Relaxed structures: Fm-3m RbCl(100) on R-3c GaF3(10-11)

4 cells of RbCl(100) on 4 of GaF3(10-11), with [01-1] along [1-210]; the film is strained by +4.2% and −0.5% in the plane and −0.2% along its normal. The learned potential PET-MAD placed the film on the substrate, for up to three pairs of terminations. DFT then relaxed up to 6 Å on each side of the interface, with the rest of the substrate held and the rest of the film rigid, and the same atoms of each slab alone.

The interface (24 Cl, 120 F, 40 Ga and 24 Rb atoms), relaxed in r2SCAN+rVV10:
208
Lattice="-9.6583 0 0 4.8291 -9.2223 0 0 0 53.76" pbc="T T F"
F -4.252 -7.886 7.012
F -1.838 -3.275 7.012
Ga -4.901 -8.053 8.578
F 0.066 -5.328 8.622
Ga -2.486 -3.442 8.578
F -7.178 -0.717 8.622
F 3.332 -9.146 8.718
F -3.911 -4.535 8.718
F -5.547 -6.488 9.235
F -3.132 -1.877 9.235
F 0.866 -8.636 9.844
F -6.378 -4.025 9.844
F -3.961 -8.574 10.033
F -1.547 -3.963 10.033
Ga -4.975 -4.98 10.311
Ga 0.102 -5.027 10.33
Ga -7.142 -0.416 10.33
Ga -2.561 -0.369 10.311
F 1.563 -6.059 10.784
F -3.381 -6.021 10.78
F -5.681 -1.448 10.784
F -0.966 -1.409 10.78
F -1.73 -8.126 11.208
F 0.684 -3.514 11.208
F 3.103 -8.184 11.293
F -4.14 -3.573 11.293
F -0.879 -5.784 11.721
F -8.122 -1.173 11.721
F -5.7 -5.75 11.877
F -3.285 -1.138 11.877
Ga -2.441 -6.714 12.276
Ga 2.42 -6.736 12.302
Ga -4.824 -2.125 12.302
Ga -0.027 -2.103 12.276
F -3.92 -7.772 12.746
F -1.505 -3.16 12.746
F 0.89 -7.731 12.759
F -6.353 -3.12 12.759
F -3.055 -5.256 13.278
F 1.747 -5.253 13.283
F -5.497 -0.642 13.283
F -0.64 -0.645 13.278
F -1.536 -7.395 13.823
F 3.293 -7.395 13.823
F -3.95 -2.784 13.823
F 0.879 -2.784 13.823
Ga -4.829 -8.404 14.277
Ga 0 -8.404 14.277
Ga -7.244 -3.793 14.277
Ga -2.415 -3.793 14.277
F -5.708 -4.802 14.731
F -0.879 -4.802 14.731
F -8.122 -0.191 14.731
F -3.293 -0.191 14.731
F -4.172 -6.935 15.273
F 0.657 -6.935 15.273
F -6.586 -2.324 15.273
F -1.757 -2.324 15.273
F -0.879 -9.069 15.816
F 3.951 -9.069 15.816
F -3.293 -4.458 15.816
F 1.536 -4.458 15.816
Ga -4.829 -5.466 16.27
Ga 0 -5.466 16.27
Ga -7.244 -0.855 16.27
Ga -2.415 -0.855 16.27
F -1.536 -6.475 16.724
F 3.293 -6.475 16.724
F -3.95 -1.864 16.724
F 0.879 -1.864 16.724
F -3.072 -8.609 17.267
F 1.757 -8.609 17.267
F -5.486 -3.998 17.267
F -0.657 -3.998 17.267
F -3.95 -6.131 17.809
F 0.879 -6.131 17.809
F -6.365 -1.52 17.809
F -1.536 -1.52 17.809
Ga -2.415 -7.14 18.263
Ga 2.415 -7.14 18.263
Ga -4.829 -2.529 18.263
Ga 0 -2.529 18.263
F -0.879 -8.149 18.717
F 3.951 -8.149 18.717
F -3.293 -3.538 18.717
F 1.536 -3.538 18.717
F -6.586 -5.671 19.26
F -1.757 -5.671 19.26
F -9.001 -1.06 19.26
F -4.172 -1.06 19.26
F -3.293 -7.804 19.802
F 1.536 -7.804 19.802
F -5.708 -3.193 19.802
F -0.879 -3.193 19.802
Ga -4.829 -8.813 20.256
Ga 0 -8.813 20.256
Ga -7.244 -4.202 20.256
Ga -2.415 -4.202 20.256
F -3.951 -5.211 20.71
F 0.879 -5.211 20.71
F -6.365 -0.6 20.71
F -1.536 -0.6 20.71
F -5.487 -7.344 21.253
F -0.657 -7.344 21.253
F -7.901 -2.733 21.253
F -3.072 -2.733 21.253
F -6.365 -4.867 21.796
F -1.536 -4.867 21.796
F -8.78 -0.256 21.796
F -3.95 -0.256 21.796
Ga -4.829 -5.875 22.25
Ga 0 -5.875 22.25
Ga -7.244 -1.264 22.25
Ga -2.415 -1.264 22.25
F -3.279 -6.833 22.734
F -5.719 -2.262 22.72
F -0.897 -2.286 22.713
F 1.488 -6.903 22.788
F -1.759 -9.011 23.238
F -4.188 -4.405 23.237
F 0.643 -4.409 23.231
F 3.04 -9.024 23.268
F -8.15 -1.923 23.743
F -5.748 -6.548 23.777
F -0.907 -6.492 23.796
F -3.299 -1.929 23.773
Ga -2.382 -7.548 24.246
Ga -4.823 -2.929 24.244
Ga 0.015 -2.948 24.22
Ga 2.412 -7.576 24.317
F -3.981 -8.47 24.577
F -6.355 -3.932 24.698
F -1.527 -3.901 24.777
F 0.904 -8.543 24.863
F -0.693 -1.504 25.238
F 1.774 -6.119 25.335
F -5.458 -1.492 25.278
F -3.086 -6.149 25.374
F -3.95 -3.659 25.734
F 0.928 -3.603 25.71
F 3.355 -8.297 25.822
F -1.48 -8.204 25.765
F -7.905 -1.042 26.137
Ga -9.535 -0.07 26.084
Ga -7.183 -4.612 26.244
Ga -2.42 -4.649 26.223
Ga -4.868 -0.069 26.381
F -0.859 -5.625 26.675
F -5.839 -5.52 26.979
F -3.47 -0.923 27.044
F -6.7 -3.065 27.297
F -4.213 -8.342 27.491
F 0.496 -7.773 27.531
F 1.312 -4.907 27.78
F 0.112 -1.608 27.832
F -2.565 -4.007 27.859
Ga -7.68 -1.6 27.91
F -6.129 -0.504 27.867
Ga 0.061 -6.162 28.281
Rb 3.092 -8.809 29.06
F -1.479 -6.115 29.161
Rb -5.068 -4.489 29.475
Cl -7.656 -2.131 30.048
Cl 1.241 -6.383 30.213
Rb -1.185 -3.48 30.272
Cl -3.744 -1.658 30.495
Rb -1.298 -8.546 30.603
Cl -4.233 -7.324 30.686
Cl -1.229 -4.013 33.467
Cl -6.188 -3.951 33.6
Cl -1.283 -8.556 33.735
Rb -3.842 -6.329 33.651
Rb 1.212 -6.317 33.673
Rb -3.733 -1.718 33.681
Rb -8.545 -1.596 33.674
Cl 3.455 -8.691 33.773
Rb -1.309 -8.601 36.923
Rb 3.52 -8.601 36.923
Cl -3.723 -6.296 36.923
Cl 1.106 -6.296 36.923
Rb -6.138 -3.99 36.923
Rb -1.309 -3.99 36.923
Cl -8.553 -1.685 36.923
Cl -3.724 -1.685 36.923
Cl -1.309 -8.601 40.192
Cl 3.52 -8.601 40.192
Rb -3.723 -6.296 40.192
Rb 1.106 -6.296 40.192
Cl -6.138 -3.99 40.192
Cl -1.309 -3.99 40.192
Rb -8.553 -1.685 40.192
Rb -3.724 -1.685 40.192
Rb -1.298 -8.592 43.467
Rb 3.532 -8.592 43.467
Cl -3.729 -6.296 43.471
Cl 1.1 -6.296 43.471
Rb -6.127 -3.981 43.467
Rb -1.298 -3.981 43.467
Cl -8.559 -1.685 43.471
Cl -3.729 -1.685 43.471
Cl -1.311 -8.603 46.721
Cl 3.518 -8.603 46.721
Rb -3.724 -6.296 46.718
Rb 1.105 -6.296 46.718
Cl -6.14 -3.992 46.721
Cl -1.311 -3.992 46.721
Rb -8.553 -1.685 46.718
Rb -3.724 -1.685 46.718

The strained slab of Fm-3m RbCl(100) alone (24 Cl and 24 Rb atoms), relaxed in r2SCAN+rVV10:
48
Lattice="-9.6583 0 0 4.8291 -9.2223 0 0 0 30.24" pbc="T T F"
Rb -1.291 -8.552 6.975
Rb 3.541 -8.559 6.967
Cl -3.698 -6.245 6.965
Cl 1.123 -6.242 6.957
Rb -6.109 -3.944 6.971
Rb -1.288 -3.944 6.966
Cl -8.533 -1.643 6.965
Cl -3.701 -1.633 6.969
Cl -1.287 -8.556 10.2
Cl 3.549 -8.555 10.202
Rb -3.7 -6.252 10.211
Rb 1.137 -6.259 10.203
Cl -6.117 -3.95 10.206
Cl -1.279 -3.95 10.201
Rb -8.53 -1.653 10.206
Rb -3.69 -1.641 10.211
Rb -1.276 -8.559 13.485
Rb 3.553 -8.559 13.485
Cl -3.691 -6.253 13.485
Cl 1.138 -6.253 13.485
Rb -6.105 -3.948 13.485
Rb -1.276 -3.948 13.485
Cl -8.52 -1.642 13.485
Cl -3.691 -1.642 13.485
Cl -1.276 -8.559 16.754
Cl 3.553 -8.559 16.754
Rb -3.691 -6.253 16.754
Rb 1.138 -6.253 16.754
Cl -6.105 -3.948 16.754
Cl -1.276 -3.948 16.754
Rb -8.52 -1.642 16.754
Rb -3.691 -1.642 16.754
Rb -1.265 -8.55 20.029
Rb 3.564 -8.55 20.029
Cl -3.697 -6.254 20.034
Cl 1.132 -6.254 20.034
Rb -6.094 -3.939 20.029
Rb -1.265 -3.939 20.029
Cl -8.526 -1.643 20.034
Cl -3.697 -1.643 20.034
Cl -1.278 -8.561 23.283
Cl 3.551 -8.561 23.283
Rb -3.691 -6.253 23.28
Rb 1.138 -6.253 23.28
Cl -6.107 -3.95 23.283
Cl -1.278 -3.95 23.283
Rb -8.521 -1.642 23.28
Rb -3.691 -1.642 23.28

The interface (24 Cl, 120 F, 40 Ga and 24 Rb atoms), relaxed in r2SCAN+rVV10:
208
Lattice="-9.6583 0 0 4.8291 -9.2223 0 0 0 53.76" pbc="T T F"
F -4.272 -7.908 6.916
F -1.858 -3.296 6.916
Ga -4.903 -8.059 8.498
F 0.061 -5.34 8.549
Ga -2.488 -3.448 8.498
F -7.183 -0.729 8.549
F 3.32 -9.149 8.641
F -3.924 -4.538 8.641
F -5.539 -6.493 9.152
F -3.124 -1.882 9.152
F 0.861 -8.65 9.761
F -6.382 -4.039 9.761
F -3.96 -8.578 9.951
F -1.546 -3.967 9.951
Ga -4.978 -4.985 10.237
Ga -2.564 -0.374 10.237
Ga 0.098 -5.039 10.254
Ga -7.145 -0.428 10.254
F 1.568 -6.063 10.702
F -3.382 -6.032 10.701
F -5.675 -1.452 10.702
F -0.968 -1.421 10.701
F -1.729 -8.139 11.135
F 0.685 -3.528 11.135
F 3.1 -8.181 11.215
F -4.144 -3.57 11.215
F -0.883 -5.788 11.648
F -8.127 -1.177 11.648
F -5.698 -5.756 11.811
F -3.283 -1.145 11.811
Ga -2.445 -6.722 12.203
Ga 2.42 -6.738 12.229
Ga -4.824 -2.127 12.229
Ga -0.03 -2.111 12.203
F -3.921 -7.783 12.671
F 0.883 -7.734 12.68
F -1.506 -3.172 12.671
F -6.36 -3.123 12.68
F -3.048 -5.26 13.206
F 1.755 -5.25 13.206
F -5.489 -0.639 13.206
F -0.634 -0.649 13.206
F -1.536 -7.395 13.753
F 3.293 -7.395 13.753
F -3.95 -2.784 13.753
F 0.879 -2.784 13.753
Ga -4.829 -8.404 14.207
Ga 0 -8.404 14.207
Ga -7.244 -3.793 14.207
Ga -2.415 -3.793 14.207
F -5.708 -4.802 14.661
F -0.879 -4.802 14.661
F -8.122 -0.191 14.661
F -3.293 -0.191 14.661
F -4.172 -6.935 15.203
F 0.657 -6.935 15.203
F -6.586 -2.324 15.203
F -1.757 -2.324 15.203
F -0.879 -9.069 15.746
F 3.951 -9.069 15.746
F -3.293 -4.458 15.746
F 1.536 -4.458 15.746
Ga -4.829 -5.466 16.2
Ga 0 -5.466 16.2
Ga -7.244 -0.855 16.2
Ga -2.415 -0.855 16.2
F -1.536 -6.475 16.654
F 3.293 -6.475 16.654
F -3.95 -1.864 16.654
F 0.879 -1.864 16.654
F -3.072 -8.609 17.196
F 1.757 -8.609 17.196
F -5.486 -3.998 17.196
F -0.657 -3.998 17.196
F -3.95 -6.131 17.739
F 0.879 -6.131 17.739
F -6.365 -1.52 17.739
F -1.536 -1.52 17.739
Ga -2.415 -7.14 18.193
Ga 2.415 -7.14 18.193
Ga -4.829 -2.529 18.193
Ga 0 -2.529 18.193
F -0.879 -8.149 18.647
F 3.951 -8.149 18.647
F -3.293 -3.538 18.647
F 1.536 -3.538 18.647
F -6.586 -5.671 19.19
F -1.757 -5.671 19.19
F -9.001 -1.06 19.19
F -4.172 -1.06 19.19
F -3.293 -7.804 19.732
F 1.536 -7.804 19.732
F -5.708 -3.193 19.732
F -0.879 -3.193 19.732
Ga -4.829 -8.813 20.186
Ga 0 -8.813 20.186
Ga -7.244 -4.202 20.186
Ga -2.415 -4.202 20.186
F -3.951 -5.211 20.64
F 0.879 -5.211 20.64
F -6.365 -0.6 20.64
F -1.536 -0.6 20.64
F -5.487 -7.344 21.183
F -0.657 -7.344 21.183
F -7.901 -2.733 21.183
F -3.072 -2.733 21.183
F -6.365 -4.867 21.726
F -1.536 -4.867 21.726
F -8.78 -0.256 21.726
F -3.95 -0.256 21.726
Ga -4.829 -5.875 22.18
Ga 0 -5.875 22.18
Ga -7.244 -1.264 22.18
Ga -2.415 -1.264 22.18
F 1.52 -6.869 22.637
F -0.875 -2.284 22.576
F -5.721 -2.263 22.652
F -3.329 -6.88 22.767
F 0.681 -4.41 23.134
F -1.803 -9.019 23.207
F 3.037 -9.005 23.197
F -4.178 -4.406 23.167
F -5.74 -6.514 23.703
F -0.914 -6.533 23.72
F -8.155 -1.883 23.703
F -3.288 -1.94 23.698
Ga 0.017 -2.948 24.088
Ga 2.39 -7.493 24.186
Ga -4.803 -2.942 24.185
Ga -2.387 -7.589 24.27
F 0.87 -8.477 24.637
F -1.524 -3.953 24.559
F -6.352 -3.907 24.63
F -3.995 -8.474 24.791
F -0.813 -1.555 25.078
F 1.786 -6.025 25.22
F -5.461 -1.496 25.174
F -3.05 -6.174 25.377
F 0.874 -3.569 25.617
F 3.297 -8.111 25.723
F -3.883 -3.689 25.671
F -1.453 -8.303 25.753
Ga -2.287 -4.646 26.085
Ga -0.217 -0.138 26.074
Ga -7.212 -4.51 26.195
Ga -4.676 -0.092 26.197
F -0.745 -5.674 26.449
F -8.249 -1.066 26.389
F -3.231 -1.026 26.578
F -5.837 -5.377 26.928
F -6.778 -2.911 27.202
F 0.717 -7.806 27.28
F 1.31 -4.877 27.703
F -2.253 -3.907 27.688
F -5.637 -0.699 27.782
F -0.668 -0.378 27.753
Ga -7.406 -1.269 28.014
Ga 0.16 -6.258 28.074
F -3.064 -8.859 28.589
F -1.43 -6.332 28.84
Rb -4.774 -3.751 28.962
Cl -7.844 -2.306 29.913
Cl 1.229 -6.445 30.09
Rb 3.898 -8.444 30.166
Rb -1.367 -3.885 30.434
Cl -3.411 -1.335 30.606
Rb -1.274 -8.463 30.651
Cl -3.727 -6.085 30.828
Cl 3.864 -8.534 33.681
Rb 1.504 -6.179 33.712
Cl -0.916 -3.869 33.678
Cl -1.023 -8.419 33.82
Rb -8.214 -1.565 33.818
Rb -3.446 -1.579 33.76
Rb -3.498 -6.087 33.877
Cl -5.901 -3.811 33.855
Rb -0.986 -8.473 37.041
Rb 3.843 -8.473 37.041
Cl -3.4 -6.168 37.041
Cl 1.429 -6.168 37.041
Rb -5.815 -3.862 37.041
Rb -0.986 -3.862 37.041
Cl -8.23 -1.556 37.041
Cl -3.401 -1.556 37.041
Cl -0.986 -8.473 40.311
Cl 3.843 -8.473 40.311
Rb -3.4 -6.168 40.311
Rb 1.429 -6.168 40.311
Cl -5.815 -3.862 40.311
Cl -0.986 -3.862 40.311
Rb -8.23 -1.556 40.311
Rb -3.401 -1.556 40.311
Rb -0.975 -8.464 43.585
Rb 3.855 -8.464 43.585
Cl -3.406 -6.168 43.59
Cl 1.423 -6.168 43.59
Rb -5.804 -3.853 43.585
Rb -0.975 -3.853 43.585
Cl -8.236 -1.557 43.59
Cl -3.406 -1.557 43.59
Cl -0.988 -8.475 46.84
Cl 3.841 -8.475 46.84
Rb -3.401 -6.168 46.837
Rb 1.428 -6.168 46.837
Cl -5.817 -3.864 46.84
Cl -0.988 -3.864 46.84
Rb -8.23 -1.556 46.837
Rb -3.401 -1.556 46.837

The interface (24 Cl, 120 F, 40 Ga and 24 Rb atoms), relaxed in r2SCAN+rVV10:
208
Lattice="-9.6583 0 0 4.8291 -9.2223 0 0 0 56" pbc="T T F"
F -4.121 -8.616 7.409
F -1.706 -4.005 7.409
Ga -4.361 -8.517 9.111
Ga -1.946 -3.905 9.111
F -3.633 -4.619 9.45
F -1.218 -0.008 9.45
F -4.966 -6.906 9.835
F -2.551 -2.295 9.835
F -2.644 -8.153 9.897
F -0.229 -3.541 9.897
F -1.219 -5.62 9.956
F -8.463 -1.009 9.956
F 0.95 -9.068 10.115
F -6.294 -4.457 10.115
Ga -4.852 -5.183 10.804
Ga -2.437 -0.572 10.804
Ga 0.057 -4.956 11.107
Ga -7.187 -0.345 11.107
F 1.408 -6.141 11.349
F -5.835 -1.53 11.349
F -3.324 -6.056 11.562
F -0.909 -1.445 11.562
F 2.961 -8.263 11.899
F -4.283 -3.652 11.899
F -1.655 -8.174 12.133
F 0.76 -3.563 12.133
F -5.76 -5.849 12.367
F -3.345 -1.238 12.367
F -0.925 -5.623 12.555
F -8.168 -1.012 12.555
Ga 2.419 -6.798 12.93
Ga -4.824 -2.187 12.93
Ga -2.431 -6.694 13.042
Ga -0.017 -2.083 13.042
F -3.941 -7.77 13.45
F -1.527 -3.159 13.45
F 0.859 -7.695 13.453
F -6.384 -3.084 13.453
F 1.831 -5.272 13.918
F -5.413 -0.661 13.918
F -3.111 -5.254 14.028
F -0.696 -0.643 14.028
F -1.536 -7.395 14.525
F 3.293 -7.395 14.525
F -3.95 -2.784 14.525
F 0.879 -2.784 14.525
Ga -4.829 -8.404 14.979
Ga 0 -8.404 14.979
Ga -7.244 -3.793 14.979
Ga -2.415 -3.793 14.979
F -5.708 -4.802 15.433
F -0.879 -4.802 15.433
F -8.122 -0.191 15.433
F -3.293 -0.191 15.433
F -4.172 -6.935 15.976
F 0.657 -6.935 15.976
F -6.586 -2.324 15.976
F -1.757 -2.324 15.976
F -0.879 -9.069 16.519
F 3.951 -9.069 16.519
F -3.293 -4.458 16.519
F 1.536 -4.458 16.519
Ga -4.829 -5.466 16.973
Ga 0 -5.466 16.973
Ga -7.244 -0.855 16.973
Ga -2.415 -0.855 16.973
F -1.536 -6.475 17.426
F 3.293 -6.475 17.426
F -3.95 -1.864 17.426
F 0.879 -1.864 17.426
F -3.072 -8.609 17.969
F 1.757 -8.609 17.969
F -5.486 -3.998 17.969
F -0.657 -3.998 17.969
F -3.95 -6.131 18.512
F 0.879 -6.131 18.512
F -6.365 -1.52 18.512
F -1.536 -1.52 18.512
Ga -2.415 -7.14 18.966
Ga 2.415 -7.14 18.966
Ga -4.829 -2.529 18.966
Ga 0 -2.529 18.966
F -0.879 -8.149 19.42
F 3.951 -8.149 19.42
F -3.293 -3.538 19.42
F 1.536 -3.538 19.42
F -6.586 -5.671 19.962
F -1.757 -5.671 19.962
F -9.001 -1.06 19.962
F -4.172 -1.06 19.962
F -3.293 -7.804 20.505
F 1.536 -7.804 20.505
F -5.708 -3.193 20.505
F -0.879 -3.193 20.505
Ga -4.829 -8.813 20.959
Ga 0 -8.813 20.959
Ga -7.244 -4.202 20.959
Ga -2.415 -4.202 20.959
F -3.951 -5.211 21.413
F 0.879 -5.211 21.413
F -6.365 -0.6 21.413
F -1.536 -0.6 21.413
F -5.487 -7.344 21.956
F -0.657 -7.344 21.956
F -7.901 -2.733 21.956
F -3.072 -2.733 21.956
F -6.365 -4.867 22.498
F -1.536 -4.867 22.498
F -8.78 -0.256 22.498
F -3.95 -0.256 22.498
Ga -4.829 -5.875 22.952
Ga 0 -5.875 22.952
Ga -7.244 -1.264 22.952
Ga -2.415 -1.264 22.952
F -0.885 -2.3 23.346
F 1.529 -6.864 23.446
F -5.736 -2.275 23.45
F -3.309 -6.874 23.485
F -1.756 -9.003 23.917
F 0.669 -4.406 23.901
F 3.058 -8.998 23.974
F -4.217 -4.41 23.967
F -5.689 -6.555 24.498
F -0.897 -6.489 24.485
F -8.147 -1.918 24.483
F -3.301 -1.942 24.466
Ga -0.01 -2.97 24.872
Ga -2.353 -7.567 24.98
Ga 2.439 -7.501 24.987
Ga -4.836 -2.929 24.996
F -3.876 -8.66 25.387
F -1.557 -3.907 25.417
F 0.977 -8.514 25.482
F -6.38 -3.867 25.5
F -0.757 -1.46 25.764
F 1.838 -6.073 26.033
F -5.406 -1.452 26.002
F -3.104 -6.196 26.087
F -1.373 -8.246 26.413
F 0.851 -3.601 26.394
F -3.892 -3.639 26.466
F 3.432 -8.163 26.598
Ga -0.049 -0.117 26.795
Ga -2.4 -4.672 26.904
Ga -4.645 -0.028 27.049
Ga -7.271 -4.537 27.069
F -0.825 -5.67 27.199
F -3.197 -0.916 27.55
F -5.837 -5.279 27.762
F -3.492 -8.715 27.911
F -7.018 -2.81 28.001
F 0.282 -1.543 28.008
F 0.663 -7.734 28.154
F -5.851 -0.519 28.439
F 1.224 -5.044 28.508
F -2.304 -4.103 28.566
Ga -7.573 -1.155 28.581
Ga -0.195 -6.261 28.896
F -1.815 -6.923 29.268
F -7.68 -1.204 30.312
Cl 0.315 -6.039 31.074
Rb -2.648 -3.703 31.383
Rb 2.671 -8.492 31.828
Rb -2.377 -8.235 31.839
Rb -7.063 -3.527 31.799
Cl -4.717 -1.239 31.935
Cl -4.844 -6.045 31.953
Cl -0.254 -1.767 32.133
Cl -2.186 -8.339 35.103
Cl 2.568 -8.312 35.112
Rb -4.644 -6.048 35.144
Cl -7.074 -3.756 35.097
Cl -2.229 -3.83 35.093
Rb -4.593 -1.478 35.12
Rb 0.189 -6.026 35.162
Rb 0.156 -1.457 35.187
Rb -2.214 -8.368 38.39
Rb 2.615 -8.368 38.39
Cl -4.628 -6.062 38.39
Cl 0.201 -6.062 38.39
Rb -7.043 -3.757 38.39
Rb -2.214 -3.757 38.39
Cl -4.629 -1.451 38.39
Cl 0.201 -1.451 38.39
Cl -2.214 -8.368 41.659
Cl 2.615 -8.368 41.659
Rb -4.628 -6.062 41.659
Rb 0.201 -6.062 41.659
Cl -7.043 -3.757 41.659
Cl -2.214 -3.757 41.659
Rb -4.629 -1.451 41.659
Rb 0.201 -1.451 41.659
Rb -2.203 -8.359 44.934
Rb 2.627 -8.359 44.934
Cl -4.635 -6.062 44.939
Cl 0.195 -6.062 44.939
Rb -7.032 -3.748 44.934
Rb -2.203 -3.748 44.934
Cl -4.635 -1.451 44.939
Cl 0.195 -1.451 44.939
Cl -2.216 -8.37 48.188
Cl 2.613 -8.37 48.188
Rb -4.629 -6.062 48.185
Rb 0.2 -6.062 48.185
Cl -7.045 -3.759 48.188
Cl -2.216 -3.759 48.188
Rb -4.629 -1.451 48.185
Rb 0.2 -1.451 48.185
